Relaxed structures: P63/mmc Ti(0001) on C2/m Ni3Sn4(100)

8 cells of Ti(0001) on 3 of Ni3Sn4(100), with [1-100] along [001]; the film is strained by +3.4% and +2.5% in the plane and −1.9% along its normal. The learned potential PET-MAD placed the film on the substrate, for up to three pairs of terminations. DFT then relaxed up to 6 Å on each side of the interface, with the rest of the substrate held and the rest of the film rigid, and the same atoms of each slab alone.

The strained slab of P63/mmc Ti(0001) alone (Ti40), relaxed in r2SCAN+rVV10:
40
Lattice="0 5.2005 0 -12.1219 0 0 0 0 22.4" pbc="T T F"
Ti -9.09 0.995 6.796
Ti -6.06 0.996 6.793
Ti -3.03 0.994 6.795
Ti 0.001 0.994 6.794
Ti -10.607 3.593 6.791
Ti -7.577 3.592 6.796
Ti -4.544 3.593 6.795
Ti -1.514 3.593 6.793
Ti -10.604 1.846 8.896
Ti -7.572 1.843 8.898
Ti -4.543 1.844 8.897
Ti -1.512 1.844 8.896
Ti -12.118 4.445 8.896
Ti -9.091 4.443 8.896
Ti -6.058 4.446 8.895
Ti -3.026 4.444 8.896
Ti -12.118 0.998 11.202
Ti -9.088 0.998 11.202
Ti -6.057 0.998 11.202
Ti -3.027 0.998 11.202
Ti -10.603 3.599 11.202
Ti -7.573 3.599 11.202
Ti -4.542 3.599 11.202
Ti -1.512 3.599 11.202
Ti -10.601 1.836 13.517
Ti -7.571 1.836 13.517
Ti -4.54 1.836 13.517
Ti -1.51 1.836 13.517
Ti -12.116 4.437 13.517
Ti -9.086 4.437 13.517
Ti -6.055 4.437 13.517
Ti -3.025 4.437 13.517
Ti -9.098 0.989 15.644
Ti -6.068 0.989 15.644
Ti -3.038 0.989 15.644
Ti -0.007 0.989 15.644
Ti -10.614 3.589 15.644
Ti -7.583 3.589 15.644
Ti -4.553 3.589 15.644
Ti -1.522 3.589 15.644

The interface (Ni18Sn24Ti40), relaxed in r2SCAN+rVV10:
82
Lattice="0 5.2005 0 -12.1219 0 0 0 0 34.56" pbc="T T F"
Sn -10.103 3.26 6.712
Sn -6.062 3.26 6.712
Sn -2.022 3.26 6.712
Ni -8.083 2.052 7.629
Ni -4.043 2.052 7.629
Ni -0.002 2.052 7.629
Sn -10.102 0.588 8.294
Sn -6.061 0.588 8.294
Sn -2.021 0.588 8.294
Sn -8.082 3.597 9.509
Sn -4.042 3.597 9.509
Sn -0.001 3.597 9.509
Ni -8.083 0.982 10.054
Ni -4.043 0.982 10.054
Ni -0.002 0.982 10.054
Ni -10.102 4.711 10.823
Ni -6.062 4.711 10.823
Ni -2.021 4.711 10.823
Sn -10.105 2.104 11.338
Sn -6.064 2.104 11.338
Sn -2.023 2.104 11.338
Sn -8.081 4.997 12.482
Sn -4.036 4.994 12.502
Sn -0.005 4.994 12.501
Ni -10.102 3.627 13.353
Ni -6.059 3.627 13.353
Ni -2.018 3.622 13.392
Sn -8.079 2.193 14.113
Sn -4.024 2.179 14.16
Sn -0.012 2.179 14.16
Sn -10.084 5.164 15.419
Sn -6.073 5.166 15.424
Sn -2.015 5.17 15.463
Ni -10.077 2.492 15.75
Ni -6.08 2.492 15.748
Ni -2.017 2.472 15.896
Ni -8.082 1.004 16.814
Sn -12.075 3.537 16.939
Sn -4.082 3.545 16.935
Ni -12.019 0.953 16.97
Ni -4.124 0.959 16.965
Sn -8.075 3.582 16.99
Ti -9.814 2.169 18.672
Ti -6.308 2.172 18.666
Ti -1.999 4.919 18.689
Ti -11.114 4.902 19.084
Ti -4.984 4.908 19.101
Ti -8.056 0.001 19.163
Ti -3.482 2.191 19.178
Ti -0.51 2.189 19.194
Ti -8.053 3.052 21.056
Ti -3.392 0.449 21.206
Ti -0.573 0.429 21.204
Ti -9.666 0.671 21.219
Ti -6.449 0.673 21.219
Ti -5.14 3.144 21.207
Ti -10.962 3.156 21.209
Ti -2.003 3.255 21.207
Ti -9.572 2.316 23.441
Ti -6.541 2.316 23.441
Ti -3.511 2.316 23.441
Ti -0.48 2.316 23.441
Ti -11.087 4.916 23.441
Ti -8.056 4.916 23.441
Ti -5.026 4.916 23.441
Ti -1.995 4.916 23.441
Ti -9.57 0.553 25.755
Ti -6.539 0.553 25.755
Ti -3.509 0.553 25.755
Ti -0.478 0.553 25.755
Ti -11.085 3.154 25.755
Ti -8.054 3.154 25.755
Ti -5.024 3.154 25.755
Ti -1.993 3.154 25.755
Ti -9.582 2.307 27.883
Ti -6.552 2.307 27.883
Ti -3.521 2.307 27.883
Ti -0.491 2.307 27.883
Ti -11.097 4.907 27.883
Ti -8.067 4.907 27.883
Ti -5.037 4.907 27.883
Ti -2.006 4.907 27.883

The interface (Ni18Sn24Ti40), relaxed in r2SCAN+rVV10:
82
Lattice="0 5.2005 0 -12.1219 0 0 0 0 34.56" pbc="T T F"
Sn -8.084 3.753 6.786
Sn -4.043 3.753 6.786
Sn -0.003 3.753 6.786
Ni -8.081 1.063 7.57
Ni -4.041 1.063 7.57
Ni 0 1.063 7.57
Ni -10.104 4.776 8.242
Ni -6.063 4.776 8.242
Ni -2.022 4.776 8.242
Sn -10.104 2.205 8.537
Sn -6.063 2.205 8.537
Sn -2.022 2.205 8.537
Sn -8.082 4.99 9.856
Sn -4.041 4.99 9.856
Sn -0.001 4.99 9.856
Ni -10.101 3.611 10.69
Ni -6.061 3.611 10.69
Ni -2.02 3.611 10.69
Sn -8.081 2.22 11.497
Sn -4.041 2.22 11.497
Sn 0 2.22 11.497
Sn -10.135 5.143 12.677
Sn -1.999 5.149 12.689
Sn -6.036 5.162 12.659
Ni -10.143 2.529 13.208
Ni -6.039 2.547 13.166
Ni -1.995 2.53 13.208
Ni -8.094 1.093 13.958
Ni -3.991 1.084 14.035
Ni -0.027 1.043 14.112
Sn -8.085 3.713 14.453
Sn -4.013 3.696 14.497
Sn -0.011 3.655 14.573
Sn -6.058 1.364 15.564
Sn -10.121 1.262 15.657
Sn -1.989 1.257 15.791
Ni -8.018 0.116 16.573
Ni -4.102 0.065 16.596
Ni -12.114 5.039 16.825
Sn -9.866 3.748 17.039
Sn -6.08 3.779 17.055
Sn -2.256 3.704 17.301
Ti -12.104 2.305 18.115
Ti -6.408 1.353 18.613
Ti -3.6 1.624 18.602
Ti -9.305 1.419 18.676
Ti -7.919 4.075 19.068
Ti -1.475 0.285 19.158
Ti -4.478 4.257 19.166
Ti -11.023 4.596 19.295
Ti -1.793 2.711 20.68
Ti -10.901 2.292 20.908
Ti -7.836 2.345 21.109
Ti -4.868 2.383 21.071
Ti -6.289 5.097 21.127
Ti -9.292 5.08 21.221
Ti -3.145 0.053 21.259
Ti -0.357 5.168 21.39
Ti -9.335 1.602 23.38
Ti -6.305 1.602 23.38
Ti -3.274 1.602 23.38
Ti -0.244 1.602 23.38
Ti -10.851 4.202 23.38
Ti -7.82 4.202 23.38
Ti -4.79 4.202 23.38
Ti -1.759 4.202 23.38
Ti -10.849 2.44 25.694
Ti -7.818 2.44 25.694
Ti -4.788 2.44 25.694
Ti -1.757 2.44 25.694
Ti -9.333 5.04 25.694
Ti -6.303 5.04 25.694
Ti -3.272 5.04 25.694
Ti -0.242 5.04 25.694
Ti -9.346 1.593 27.822
Ti -6.316 1.593 27.822
Ti -3.285 1.593 27.822
Ti -0.255 1.593 27.822
Ti -10.861 4.193 27.822
Ti -7.831 4.193 27.822
Ti -4.8 4.193 27.822
Ti -1.77 4.193 27.822
